Relaxed structures: AgCuAuI4

Superlattices of AgCuAuI4 and AgCuAuBr4 were built with (010) interfaces. Each has n planes of I and then n of Br, and n was varied. Indices refer to the conventional cell of the ordered crystal (C2). On the tetragonal axes of the simpler crystal in which Cu and Au aren't told apart, (010) is of the type {001}. Each stands free: its atoms and lattice relaxed, so the two kinds of layer share one in-plane lattice. The two pure crystals are given unstrained, in the same structure.

AgCuAuI4 (I-4), relaxed in PBEsol (VASP):
{"group": "I-4", "cell": {"a": 6.071, "c": 12.0}, "sites": [["Ag", "2a", 0, 0, 0], ["Au", "2c", 0, 0.5, 0.25], ["Cu", "2b", 0, 0, 0.5], ["I", "8g", 0.2161, 0.7457, 0.6291]]}

AgCuAuI4 (I-4), relaxed in WC (SIESTA):
{"group": "I-4", "cell": {"a": 6.144, "c": 11.818}, "sites": [["Ag", "2a", 0, 0, 0], ["Au", "2c", 0, 0.5, 0.25], ["Cu", "2b", 0, 0, 0.5], ["I", "8g", 0.2091, 0.2613, 0.6315]]}

AgCuAuI2Br2 (C2), 1 + 1 superlattice, relaxed in PBEsol (VASP):
{"group": "C2", "cell": {"a": 8.273, "b": 11.66, "c": 5.882, "beta": 133.71}, "sites": [["Ag", "2b", 0, 0.9975, 0.5], ["Au", "2a", 0, 0.2495, 0], ["Br", "4c", 0.2444, 0.3739, 0.5242], ["Cu", "2b", 0, 0.4952, 0.5], ["I", "4c", 0.2091, 0.63, 0.9697]]}

AgCuAuI2Br2 (C2), 1 + 1 superlattice, relaxed in WC (SIESTA):
{"group": "C2", "cell": {"a": 8.422, "b": 11.302, "c": 5.966, "beta": 134.08}, "sites": [["Ag", "2a", 0, 0.9937, 0], ["Au", "2b", 0, 0.2574, 0.5], ["Br", "4c", 0.2444, 0.8695, 0.952], ["Cu", "2a", 0, 0.4927, 0], ["I", "4c", 0.2043, 0.6336, 0.4707]]}

AgCuAuI2Br2 (P-4), 2 + 2 superlattice, relaxed in PBEsol (VASP):
{"group": "P-4", "cell": {"a": 5.952, "c": 11.519}, "sites": [["Ag", "1b", 0, 0, 0.5], ["Ag", "1c", 0.5, 0.5, 0], ["Au", "2g", 0, 0.5, 0.2508], ["Br", "4h", 0.2234, 0.2419, 0.8811], ["Cu", "1a", 0, 0, 0], ["Cu", "1d", 0.5, 0.5, 0.5], ["I", "4h", 0.2365, 0.7059, 0.638]]}

AgCuAuI2Br2 (P-4), 2 + 2 superlattice, relaxed in WC (SIESTA):
{"group": "P-4", "cell": {"a": 6.016, "c": 11.23}, "sites": [["Ag", "1a", 0, 0, 0], ["Ag", "1d", 0.5, 0.5, 0.5], ["Au", "2g", 0, 0.5, 0.7353], ["Br", "4h", 0.2078, 0.2567, 0.3777], ["Cu", "1b", 0, 0, 0.5], ["Cu", "1c", 0.5, 0.5, 0], ["I", "4h", 0.2336, 0.7035, 0.1422]]}

AgCuAuBr4 (I-4), relaxed in PBEsol (VASP):
{"group": "I-4", "cell": {"a": 5.777, "c": 11.097}, "sites": [["Ag", "2a", 0, 0, 0], ["Au", "2c", 0, 0.5, 0.25], ["Br", "8g", 0.2094, 0.7458, 0.6296], ["Cu", "2b", 0, 0, 0.5]]}

AgCuAuBr4 (I-4), relaxed in WC (SIESTA):
{"group": "I-4", "cell": {"a": 5.836, "c": 10.749}, "sites": [["Ag", "2a", 0, 0, 0], ["Au", "2c", 0, 0.5, 0.25], ["Br", "8g", 0.2001, 0.7368, 0.634], ["Cu", "2b", 0, 0, 0.5]]}
